Relaxed structures: Ia-3 In2O3(100) on Fd-3m MgSc2S4(100)

1 cell of In2O3(100) on 2 of MgSc2S4(100), with [001] along [001]; the film is strained by +4.8% and +4.8% in the plane and −4.8% along its normal. The learned potential PET-MAD placed the film on the substrate, for up to three pairs of terminations. DFT then relaxed up to 6 Å on each side of the interface, with the rest of the substrate held and the rest of the film rigid, and the same atoms of each slab alone.

The interface (64 In, 14 Mg, 96 O, 56 S and 28 Sc atoms), relaxed in r2SCAN+rVV10:
258
Lattice="7.5195 7.5195 0 -7.5195 7.5195 0 0 0 53.76" pbc="T T F"
S -1.888 7.897 7.107
S 5.632 7.897 7.107
S -5.744 9.232 7.841
S 1.776 9.232 7.841
Sc -3.788 7.882 8.396
Sc 3.732 7.882 8.396
Mg -0.104 0.268 8.619
Mg -0.104 7.788 8.619
S -3.85 5.584 9.78
S 3.67 5.584 9.78
Sc 1.825 3.394 9.876
Sc 1.825 10.914 9.876
S 0.04 5.493 10.027
S 0.04 13.012 10.027
S -0.241 2.042 10.349
Sc -1.929 3.922 10.345
S -0.241 9.561 10.349
Sc -1.929 11.442 10.345
S -3.604 9.484 10.354
S 3.916 9.484 10.354
Mg -3.708 7.317 11.598
Mg 3.811 7.317 11.598
S 1.825 3.767 12.569
S 1.825 11.287 12.569
Sc 0.117 5.681 12.715
Sc 0.116 13.201 12.715
Sc 0.025 1.949 12.824
S -1.723 3.899 12.8
Sc 0.025 9.469 12.824
S -1.723 11.418 12.8
S -1.689 7.513 12.887
S 5.83 7.513 12.887
S -5.733 7.566 12.872
S 1.787 7.566 12.872
Mg -3.76 3.76 14.109
Mg 3.76 3.76 14.109
S 0 1.769 15.36
S 0 5.751 15.36
Sc -5.64 7.519 15.439
Sc -1.88 7.519 15.439
Sc 1.88 7.519 15.439
Sc 5.64 7.519 15.439
S 0 9.288 15.36
S 0 13.27 15.36
S -3.76 5.751 15.517
S 3.76 5.751 15.517
S -3.76 9.289 15.517
S 3.76 9.289 15.517
Mg 0 3.76 16.768
Mg 0 11.279 16.768
S -5.529 7.519 18.019
S -1.991 7.519 18.019
S 1.991 7.519 18.019
S 5.529 7.519 18.019
Sc -3.76 5.64 18.097
Sc 3.76 5.64 18.097
Sc -3.76 9.399 18.097
Sc 3.76 9.399 18.097
S -1.991 3.76 18.176
S 1.991 3.76 18.176
S -1.991 11.279 18.176
S 1.991 11.279 18.176
Mg 0 0 19.427
Mg 0 7.52 19.427
S -3.754 5.463 20.609
S -0.065 5.512 20.733
S 3.761 5.57 20.703
S 3.776 9.418 20.666
S -0.019 9.593 20.662
Sc -1.843 11.424 20.749
Sc -1.876 3.67 20.782
Sc 1.782 3.804 20.78
S -3.777 9.578 20.805
Sc 1.945 11.241 20.754
S -0.006 1.954 20.902
S 0.088 13.086 20.878
Mg -3.857 7.355 21.999
Mg 3.912 7.513 22.258
Sc -0.009 9.381 23.105
S -1.946 3.856 23.281
S 1.68 3.91 23.345
Sc -0.272 5.736 23.292
S -1.861 7.752 23.269
S 1.884 11.105 23.276
S 1.735 7.512 23.399
Mg -3.772 10.075 23.355
S -1.643 11.331 23.352
Sc 0.227 13.148 23.462
Sc -0.158 2.06 23.626
S -5.712 7.663 23.581
S 5.791 7.37 23.953
O -0.487 2.234 25.516
S -3.758 9.522 25.66
S -0.322 5.968 25.759
Sc 1.857 6.956 25.848
Mg 2.807 11.195 25.766
S 0.894 12.738 25.86
Sc -5.184 7.452 26.274
In 6.389 7.935 26.467
In -1.191 3.807 26.844
In 2.707 3.777 26.78
S 2.269 9.1 26.935
O 2.859 5.84 27.042
O -3.345 3.976 27.126
In -1.212 11.434 27.125
O -1.152 9.359 27.411
O 5.957 6.122 27.464
O -3.785 7.263 27.534
O -6.726 7.82 27.469
O 0.907 3.643 27.702
O -1.51 1.889 28.009
O -3.136 11.28 28.131
O -1.279 5.242 28.428
O 0.302 11.511 28.544
In -2.912 9.045 28.661
In -3.263 5.621 28.758
In 4.265 5.789 28.832
In 4.029 9.729 28.77
In 0.525 1.884 28.946
In 0.436 9.441 28.87
In 0.288 13.523 28.914
In 0.622 5.368 29.062
O -4.907 9.431 29.628
O -5.231 5.687 29.688
O 0.496 7.415 29.678
O 4.239 7.75 29.67
O -3.051 3.837 30.1
O 2.48 5.432 30.129
O 2.24 9.672 30.137
O -2.962 7.401 30.168
O -1.32 9.666 30.152
O -1.565 12.991 30.154
O 0.229 3.546 30.255
O -7.234 7.678 30.263
In -5.029 7.553 30.895
In 2.374 7.599 30.901
In 2.178 3.499 31.242
In 2.588 11.571 31.202
In 5.877 7.313 31.277
In -1.151 7.802 31.258
In -1.384 11.313 31.526
In -1.423 3.783 31.591
O -1.272 1.661 32.243
O -1.491 5.915 32.242
O 0.746 11.202 32.244
O -3.508 11.413 32.242
O -5.02 5.97 32.378
O 3.955 7.423 32.376
O 0.802 7.672 32.375
O -5.265 9.126 32.373
O -3.293 3.654 32.803
O 0.527 3.923 32.804
O -1.516 9.393 32.805
O -1.249 13.22 32.801
In 0.499 1.909 33.654
In -3.26 5.668 33.653
In 4.259 5.669 33.654
In 0.258 5.912 33.655
In 4.5 9.186 33.654
In 0.498 9.428 33.654
In -3.504 9.673 33.653
In 0.737 12.945 33.655
O 2.245 5.634 34.504
O -7.05 7.415 34.506
O -3.233 7.682 34.503
O 2.511 9.459 34.507
O -1.258 2.209 34.934
O -1.505 5.365 34.935
O 0.195 11.182 34.934
O -2.959 11.434 34.935
O -5.032 5.421 35.065
O 4.505 7.445 35.065
O 0.249 7.652 35.066
O -5.251 9.675 35.066
In -5.14 7.549 35.734
In 2.377 7.547 35.736
In 2.631 4.039 36.071
In -1.637 7.3 36.068
In 6.392 7.799 36.071
In 2.125 11.059 36.07
In -1.38 3.788 36.406
In -1.382 11.308 36.407
O 0.746 3.682 37.077
O -3.508 3.893 37.075
O -1.272 9.181 37.075
O -1.491 13.435 37.075
O 2.499 5.97 37.211
O -3.564 7.423 37.209
O -6.718 7.672 37.208
O 2.255 9.126 37.206
O -1.516 1.873 37.638
O -1.249 5.701 37.633
O -3.293 11.174 37.636
O 0.527 11.442 37.636
In 0.498 1.908 38.487
In 0.737 5.426 38.488
In -3.261 5.669 38.487
In 4.259 5.668 38.486
In -3.02 9.186 38.487
In 0.499 9.429 38.487
In 4.015 9.673 38.486
In 0.258 13.431 38.487
O -5.274 5.634 39.337
O 0.469 7.415 39.339
O 4.287 7.682 39.336
O -5.009 9.459 39.34
O 0.195 3.663 39.767
O -2.959 3.914 39.768
O -1.258 9.729 39.767
O -1.505 12.885 39.768
O 2.487 5.421 39.897
O -3.015 7.445 39.898
O -7.27 7.652 39.898
O 2.268 9.675 39.899
In -5.102 7.535 40.579
In 2.371 7.534 40.566
In 2.152 3.513 40.832
In 5.856 7.25 40.889
In -1.105 7.82 40.907
In 2.663 11.58 40.878
In -1.332 3.826 41.22
In -1.517 11.317 41.208
O 0.648 11.317 41.668
O -1.4 5.902 41.806
O -3.537 11.322 41.785
O -1.219 1.668 42.04
O 3.962 7.39 41.984
O -5.261 9.115 42.016
O -4.938 5.918 42.123
O 0.802 7.712 42.065
O -1.38 13.228 42.414
O -3.104 3.686 42.488
O 0.599 3.894 42.497
O -1.445 9.279 42.632
In 4.466 9.116 43.148
In 0.612 9.712 43.142
In 0.578 12.993 43.109
In 0.552 1.825 43.241
In -3.065 5.651 43.331
In 0.464 5.872 43.273
In -3.771 10.03 43.482
In 4.302 5.839 43.681
O 2.592 9.692 43.807
O -7.021 7.334 44
O -3.362 7.91 44.039
O 2.216 6.192 44.319
O -1.278 5.979 44.489
O -2.925 11.525 44.538
O 0.521 11.481 44.48
In -1.431 8.045 44.61
O 4.561 7.707 44.7
O 1.994 2.01 44.795
In -5.203 7.484 44.956
O 0.395 8.604 45.024
O -4.462 5.53 45.077
In 2.508 8.023 45.328
In 2.27 11.12 45.482
O 2.739 9.586 46.658

The strained slab of Ia-3 In2O3(100) alone (64 In and 96 O atoms), relaxed in r2SCAN+rVV10:
160
Lattice="7.5195 7.5195 0 -7.5195 7.5195 0 0 0 34.56" pbc="T T F"
O -1.735 1.757 6.695
In 6.234 7.736 7.872
In -1.503 3.312 8.028
O 0.603 2.741 8.343
O 5.458 5.811 8.277
In -1.324 11.375 8.37
O -1.012 9.33 8.558
O -3.562 3.629 8.656
In 2.436 3.289 8.754
O -3.593 7.336 8.824
O 2.275 5.354 8.882
O -7.066 7.382 8.889
O -1.216 5.143 9.032
O -3.151 10.953 9.314
O 0.457 11.525 9.381
O -1.608 1.658 9.544
In -3.309 5.503 9.655
In -2.751 8.834 9.876
In 4.069 5.676 10.022
In 0.535 5.466 10.082
In 0.434 9.52 10.106
In 0.375 1.629 10.211
In 4.035 9.743 10.2
In 0.409 13.386 10.252
O -5.077 9.585 10.718
O -5.145 5.633 10.936
O 0.404 7.449 10.852
O 4.093 7.652 10.852
O -1.599 12.943 11.237
O 0.187 3.627 11.281
O 2.201 9.676 11.315
O -2.971 3.944 11.366
O -1.251 9.744 11.351
O 2.4 5.444 11.556
O -2.988 7.563 11.596
O -7.179 7.547 11.694
In -5.008 7.542 12.134
In 2.328 7.521 12.126
In 2.102 3.524 12.438
In 5.848 7.282 12.467
In -1.145 7.833 12.519
In 2.654 11.615 12.454
In -1.376 3.809 12.777
In -1.419 11.327 12.768
O -1.491 5.923 13.45
O -3.508 11.42 13.45
O -1.272 1.669 13.45
O 0.746 11.209 13.452
O -5.02 5.977 13.585
O 3.955 7.431 13.584
O 0.802 7.68 13.582
O -5.265 9.133 13.58
O -3.293 3.662 14.011
O 0.528 3.93 14.011
O -1.515 9.4 14.013
O -1.249 13.227 14.008
In 0.499 1.916 14.861
In -3.26 5.675 14.861
In 4.259 5.676 14.861
In 0.258 5.919 14.862
In 4.5 9.193 14.861
In 0.498 9.435 14.862
In -3.504 9.68 14.861
In 0.737 12.953 14.863
O 2.245 5.641 15.712
O -7.05 7.423 15.713
O -3.232 7.689 15.71
O 2.511 9.466 15.715
O -1.258 2.217 16.142
O -1.505 5.373 16.142
O 0.195 11.19 16.141
O -2.959 11.441 16.143
O -5.032 5.428 16.272
O 4.505 7.453 16.273
O 0.249 7.659 16.273
O -5.251 9.682 16.274
In -5.14 7.556 16.942
In 2.378 7.554 16.943
In 2.631 4.046 17.278
In -1.637 7.307 17.275
In 6.392 7.806 17.278
In 2.125 11.066 17.277
In -1.38 3.796 17.613
In -1.382 11.315 17.614
O 0.746 3.69 18.284
O -3.508 3.9 18.282
O -1.272 9.188 18.283
O -1.491 13.442 18.282
O 2.499 5.977 18.418
O -3.564 7.43 18.416
O -6.718 7.68 18.415
O 2.255 9.133 18.413
O -1.516 1.88 18.846
O -1.249 5.708 18.841
O -3.293 11.181 18.843
O 0.527 11.45 18.844
In 0.498 1.916 19.694
In 0.737 5.433 19.695
In -3.26 5.676 19.694
In 4.259 5.675 19.693
In -3.02 9.193 19.694
In 0.499 9.436 19.694
In 4.016 9.68 19.693
In 0.258 13.439 19.695
O -5.274 5.641 20.544
O 0.469 7.423 20.546
O 4.287 7.689 20.543
O -5.009 9.466 20.548
O 0.195 3.67 20.974
O -2.959 3.922 20.975
O -1.258 9.736 20.974
O -1.505 12.892 20.975
O 2.487 5.428 21.105
O -3.015 7.453 21.105
O -7.27 7.659 21.106
O 2.269 9.682 21.107
In -5.102 7.542 21.787
In 2.371 7.541 21.773
In 2.152 3.521 22.04
In 5.856 7.257 22.096
In -1.105 7.827 22.115
In 2.663 11.587 22.086
In -1.332 3.833 22.428
In -1.517 11.325 22.416
O 0.648 11.325 22.876
O -1.4 5.909 23.013
O -3.537 11.33 22.992
O -1.219 1.675 23.247
O 3.962 7.398 23.191
O -5.26 9.122 23.223
O -4.938 5.925 23.331
O 0.802 7.719 23.273
O -1.38 13.235 23.621
O -3.104 3.693 23.696
O 0.599 3.901 23.705
O -1.445 9.287 23.839
In 0.612 9.719 24.35
In 0.578 13 24.316
In 0.553 1.832 24.448
In 4.466 9.123 24.355
In -3.065 5.658 24.539
In 0.464 5.879 24.48
In -3.771 10.037 24.689
In 4.302 5.847 24.888
O 2.592 9.699 25.015
O -7.021 7.342 25.208
O -3.362 7.917 25.246
O 2.216 6.199 25.526
O -1.278 5.986 25.696
O -2.925 11.532 25.746
O 0.521 11.488 25.688
In -1.431 8.052 25.817
O 4.562 7.714 25.908
O 1.994 2.018 26.002
In -5.203 7.491 26.164
O 0.395 8.612 26.232
O -4.462 5.537 26.285
In 2.508 8.031 26.536
In 2.27 11.127 26.689
O 2.739 9.593 27.865

The interface (64 In, 14 Mg, 96 O, 56 S and 28 Sc atoms), relaxed in r2SCAN+rVV10:
258
Lattice="7.5195 7.5195 0 -7.5195 7.5195 0 0 0 53.76" pbc="T T F"
S -1.888 7.897 6.977
S 5.632 7.897 6.977
S -5.744 9.232 7.711
S 1.776 9.232 7.711
Sc -3.788 7.882 8.266
Sc 3.732 7.882 8.266
Mg -0.104 0.268 8.488
Mg -0.104 7.788 8.488
Sc 1.825 3.394 9.746
S -3.85 5.584 9.65
S 3.67 5.584 9.65
Sc 1.825 10.914 9.746
S 0.04 5.493 9.896
S 0.04 13.012 9.896
S -0.241 2.042 10.219
Sc -1.929 3.922 10.214
S -3.604 9.484 10.223
S 3.916 9.484 10.223
S -0.241 9.561 10.219
Sc -1.929 11.442 10.214
Mg -3.708 7.317 11.467
Mg 3.811 7.317 11.467
S 1.825 3.767 12.439
S 1.825 11.287 12.439
Sc 0.117 5.681 12.585
Sc 0.116 13.201 12.585
Sc 0.025 1.949 12.694
S -1.723 3.899 12.669
S -5.733 7.566 12.742
S 1.787 7.566 12.742
Sc 0.025 9.469 12.694
S -1.723 11.418 12.669
S -1.689 7.513 12.757
S 5.83 7.513 12.757
Mg -3.76 3.76 13.979
Mg 3.76 3.76 13.979
S 0 1.769 15.23
S 0 5.751 15.23
S 0 9.288 15.23
S 0 13.27 15.23
Sc -5.64 7.519 15.308
Sc -1.88 7.519 15.308
Sc 1.88 7.519 15.308
Sc 5.64 7.519 15.308
S -3.76 5.751 15.387
S 3.76 5.751 15.387
S -3.76 9.289 15.387
S 3.76 9.289 15.387
Mg 0 3.76 16.638
Mg 0 11.279 16.638
S -5.529 7.519 17.889
S -1.991 7.519 17.889
S 1.991 7.519 17.889
S 5.529 7.519 17.889
S -1.991 3.76 18.045
S 1.991 3.76 18.045
Sc -3.76 5.64 17.967
Sc 3.76 5.64 17.967
Sc -3.76 9.399 17.967
Sc 3.76 9.399 17.967
S -1.991 11.279 18.045
S 1.991 11.279 18.045
Mg 0 0 19.296
Mg 0 7.52 19.296
S 3.734 9.501 20.541
Sc -1.899 3.694 20.597
Sc 1.843 3.68 20.629
S 3.717 5.521 20.598
S -3.698 5.587 20.556
S -3.739 9.498 20.568
S 0.098 9.561 20.591
Sc -1.883 11.31 20.605
Sc 1.944 11.389 20.606
S -0.039 1.95 20.73
S 0.002 5.484 20.669
S 0.013 13.062 20.673
Mg 3.808 7.54 22.039
Mg -3.708 7.561 22.152
Sc 0.177 9.42 23.035
S -1.602 11.227 23.122
S 1.822 11.403 23.148
S -1.936 3.648 23.241
S 1.587 3.709 23.183
Sc -0.27 5.475 23.189
S -1.486 7.602 23.246
Sc 0.052 13.249 23.258
Sc -0.143 1.712 23.425
S 5.724 7.397 23.448
S -5.703 7.585 23.63
S 2.331 8.165 24.004
Mg 3.705 3.84 24.218
Mg 3.57 10.305 24.458
O -0.148 1.658 25.457
O 3.948 5.215 25.519
S 0.46 5.769 25.541
S -3.236 9.36 25.533
S 0.027 12.828 25.798
Sc 2.998 6.676 26.143
Sc -5.66 8.924 26.135
In -1.783 11.277 26.335
In -0.728 3.336 26.735
S 4.133 10.81 26.796
In 6.623 7.394 26.94
In -0.753 7.477 26.894
O 1.366 2.971 27.287
O 4.43 7.348 27.425
O -0.597 9.589 27.378
O -6.111 7.608 27.559
O -0.865 5.039 27.927
O -2.915 11.355 28.019
O 1.126 7.411 28.053
O -0.954 1.669 28.196
O -2.415 7.499 28.17
O -0.792 13.512 28.555
In 4.546 9.136 28.825
In 0.909 9.385 28.909
In -2.51 9.521 28.934
In -2.593 5.591 29.014
In 1.189 13.492 29.001
In 1.05 1.856 29.052
In 0.806 5.525 29.09
In 4.817 5.577 29.152
O 1.037 11.42 29.745
O 2.763 5.687 29.847
O -2.674 3.597 29.897
O -4.432 9.305 29.855
O -4.475 5.876 30.13
O 2.739 9.179 30.098
O -0.753 9.14 30.239
O 0.829 3.663 30.315
O 4.994 7.487 30.274
O -6.736 7.682 30.336
O -0.909 5.986 30.364
O -2.518 11.39 30.604
In 2.919 11.265 30.983
In 2.932 3.755 31.075
In -1.078 4.02 31.402
In 3.145 7.31 31.367
In -4.833 7.788 31.394
In -0.6 11.055 31.389
In 6.646 7.544 31.707
In -0.85 7.571 31.755
O -0.735 2.155 32.388
O -2.971 7.442 32.39
O 1.282 7.653 32.388
O -0.954 12.941 32.389
O -3.028 3.913 32.521
O 3.039 5.366 32.519
O -4.725 9.729 32.524
O 1.338 11.183 32.522
O -6.453 7.414 32.949
O 4.766 7.682 32.95
O -0.977 9.46 32.947
O -0.71 5.633 32.951
In 1.034 1.908 33.799
In -2.724 5.668 33.8
In 4.795 5.669 33.8
In 1.278 5.913 33.799
In -2.963 9.185 33.801
In 1.035 9.428 33.8
In 5.036 9.672 33.801
In 0.794 12.946 33.8
O 1.007 3.922 34.649
O 3.048 9.394 34.65
O -4.737 5.699 34.653
O -2.695 11.175 34.652
O -0.721 1.606 35.081
O -2.421 7.423 35.08
O 0.733 7.674 35.081
O -0.968 13.489 35.08
O -2.475 3.892 35.212
O 3.025 5.915 35.212
O -4.713 9.181 35.211
O 0.789 11.205 35.211
In 2.914 3.789 35.88
In 2.916 11.306 35.882
In -0.589 3.54 36.214
In -4.351 7.299 36.216
In 2.662 7.799 36.217
In -1.098 11.558 36.216
In -0.844 7.548 36.553
In 6.674 7.548 36.551
O -0.954 5.421 37.221
O 4.548 7.442 37.223
O -6.237 7.653 37.221
O -0.735 9.675 37.221
O 1.338 3.663 37.355
O -4.481 5.366 37.351
O 2.794 9.729 37.356
O -3.028 11.432 37.354
O -0.977 1.941 37.779
O 1.067 7.414 37.782
O -2.753 7.682 37.782
O -0.71 13.152 37.784
In 1.035 1.909 38.633
In 0.794 5.426 38.633
In -2.725 5.669 38.633
In 4.795 5.668 38.633
In 4.556 9.185 38.634
In 1.034 9.427 38.632
In -2.484 9.672 38.633
In 1.278 13.433 38.632
O -2.695 3.655 39.485
O 2.783 5.699 39.486
O -4.471 9.394 39.483
O 1.007 11.442 39.482
O -0.968 5.969 39.913
O 5.099 7.423 39.913
O -6.786 7.674 39.914
O -0.721 9.125 39.913
O 0.789 3.686 40.044
O -4.494 5.915 40.045
O 2.807 9.181 40.043
O -2.475 11.412 40.044
In 2.916 3.789 40.703
In 2.914 11.307 40.654
In -0.579 11.008 41.049
In -1.109 4.088 41.05
In 3.16 7.324 41.084
In -4.848 7.775 41.083
In -0.845 7.547 41.328
In 6.677 7.548 41.425
O -2.904 7.517 41.931
O 1.217 7.577 41.927
O -3.035 4.021 42.069
O 1.344 11.073 42.067
O 3.001 5.38 42.223
O -4.681 9.718 42.222
O -0.805 2.249 42.298
O -0.876 12.849 42.299
O -0.777 5.643 42.598
O -6.602 7.527 42.649
O -0.91 9.451 42.599
O 4.924 7.574 42.651
In 1.054 2.012 43.386
In 4.782 5.571 43.388
In 1.145 5.978 43.412
In -2.832 9.117 43.417
In 4.832 9.883 43.372
In 1 12.73 43.371
In -2.689 5.686 43.535
In 1 9.409 43.537
O -4.736 6.052 43.81
O 3.047 9.038 43.803
O 1.106 4 44.189
O -2.784 11.1 44.193
O -2.748 3.917 44.795
O -2.596 7.532 44.751
O 0.911 7.561 44.75
O 1.067 11.177 44.795
In 2.919 3.789 45.103
O 3.428 5.896 45.118
O -5.111 9.201 45.118
In -4.476 7.204 45.59
In 2.789 7.892 45.586
In 2.919 11.31 45.886
O -4.81 5.645 46.774
O 3.121 9.452 46.771

The strained slab of Ia-3 In2O3(100) alone (64 In and 96 O atoms), relaxed in r2SCAN+rVV10:
160
Lattice="7.5195 7.5195 0 -7.5195 7.5195 0 0 0 34.56" pbc="T T F"
O -1.064 1.881 6.729
O -0.628 13.2 6.725
In 6.674 7.54 7.594
In -0.733 3.44 7.915
In -0.96 11.642 7.912
O -1.361 5.434 8.376
In -0.847 7.54 8.358
O -0.335 9.647 8.377
O 4.835 7.4 8.704
O -6.527 7.684 8.704
O -2.84 11.318 8.749
O 1.148 3.765 8.751
O 0.939 7.333 9.326
O -2.633 7.748 9.325
O -0.985 2.296 9.699
O -0.707 12.791 9.691
In 1.066 1.925 9.961
In 4.761 5.638 9.96
In 0.919 5.351 10.084
In -2.698 5.767 10.111
In 4.757 8.951 10.117
In 1.004 9.314 10.112
In -2.61 9.731 10.082
In 1.071 13.652 10.117
O -2.854 3.767 10.838
O 1.157 11.316 10.84
O 2.842 5.684 10.895
O -4.533 9.399 10.897
O -4.571 6.004 11.198
O 2.877 9.078 11.197
O -0.929 5.948 11.286
O -0.765 9.132 11.285
O 5.106 7.303 11.425
O -6.798 7.78 11.426
O 0.85 3.748 11.57
O -2.54 11.335 11.568
In 2.912 11.301 12.063
In 2.915 3.78 12.162
In -1.093 4.006 12.407
In 3.177 7.24 12.439
In -4.869 7.843 12.441
In -0.599 11.075 12.407
In -0.847 7.54 12.789
In 6.673 7.541 12.84
O -0.737 2.148 13.449
O 1.28 7.646 13.449
O -0.956 12.933 13.449
O -2.974 7.435 13.451
O -3.03 3.905 13.581
O 3.037 5.359 13.579
O -4.727 9.722 13.584
O 1.336 11.176 13.583
O -0.712 5.626 14.012
O -6.455 7.407 14.009
O 4.764 7.675 14.01
O -0.979 9.453 14.007
In 1.032 1.901 14.86
In -2.726 5.661 14.861
In 4.793 5.662 14.861
In 1.276 5.906 14.86
In -2.965 9.178 14.862
In 1.033 9.421 14.86
In 5.034 9.665 14.861
In 0.792 12.939 14.86
O 1.005 3.915 15.71
O -4.739 5.692 15.714
O 3.046 9.387 15.711
O -2.697 11.168 15.712
O -0.723 1.599 16.141
O -2.423 7.415 16.14
O 0.731 7.667 16.142
O -0.97 13.482 16.141
O -2.477 3.885 16.272
O 3.023 5.908 16.273
O -4.715 9.174 16.271
O 0.787 11.198 16.271
In 2.912 3.782 16.941
In 2.914 11.299 16.942
In -0.591 3.533 17.274
In -4.353 7.292 17.276
In 2.66 7.792 17.277
In -1.1 11.551 17.277
In -0.846 7.541 17.613
In 6.672 7.541 17.612
O -0.956 5.414 18.282
O 4.546 7.435 18.283
O -6.239 7.646 18.281
O -0.737 9.668 18.281
O 1.336 3.656 18.415
O -4.483 5.359 18.412
O 2.792 9.722 18.417
O -3.03 11.425 18.414
O -0.979 1.934 18.84
O 1.065 7.407 18.842
O -2.755 7.675 18.843
O -0.712 13.145 18.845
In 1.033 1.902 19.693
In 0.792 5.419 19.693
In -2.727 5.662 19.693
In 4.793 5.661 19.693
In 4.554 9.178 19.695
In 1.032 9.42 19.692
In -2.486 9.665 19.694
In 1.276 13.426 19.692
O -2.697 3.648 20.545
O 2.781 5.692 20.547
O -4.473 9.387 20.543
O 1.005 11.435 20.542
O -0.97 5.962 20.973
O 5.097 7.415 20.973
O -6.788 7.667 20.974
O -0.723 9.118 20.974
O 0.787 3.678 21.104
O -4.496 5.908 21.106
O 2.805 9.174 21.104
O -2.477 11.405 21.105
In 2.912 11.3 21.714
In 2.914 3.782 21.763
In -1.111 4.08 22.111
In 3.158 7.317 22.145
In -4.85 7.768 22.144
In -0.581 11.001 22.11
In -0.847 7.54 22.388
In 6.675 7.541 22.486
O -2.906 7.51 22.991
O 1.215 7.569 22.987
O -3.037 4.014 23.129
O 1.342 11.066 23.128
O 2.999 5.373 23.283
O -4.683 9.711 23.282
O -0.808 2.242 23.359
O -0.878 12.842 23.36
O -0.779 5.636 23.658
O -6.604 7.52 23.71
O 4.922 7.567 23.712
O -0.912 9.444 23.66
In 1.052 2.005 24.446
In 4.78 5.564 24.448
In 4.83 9.876 24.433
In 0.998 12.723 24.432
In 1.143 5.971 24.472
In -2.834 9.11 24.478
In -2.691 5.679 24.595
In 0.998 9.402 24.598
O -4.738 6.045 24.871
O 3.045 9.031 24.864
O 1.104 3.993 25.25
O -2.786 11.093 25.254
O -2.598 7.525 25.812
O 0.909 7.554 25.811
O -2.75 3.91 25.856
O 1.065 11.17 25.856
In 2.917 3.782 26.163
O 3.426 5.889 26.179
O -5.113 9.194 26.179
In 2.787 7.885 26.647
In -4.478 7.197 26.65
In 2.917 11.303 26.947
O -4.812 5.638 27.835
O 3.119 9.445 27.832
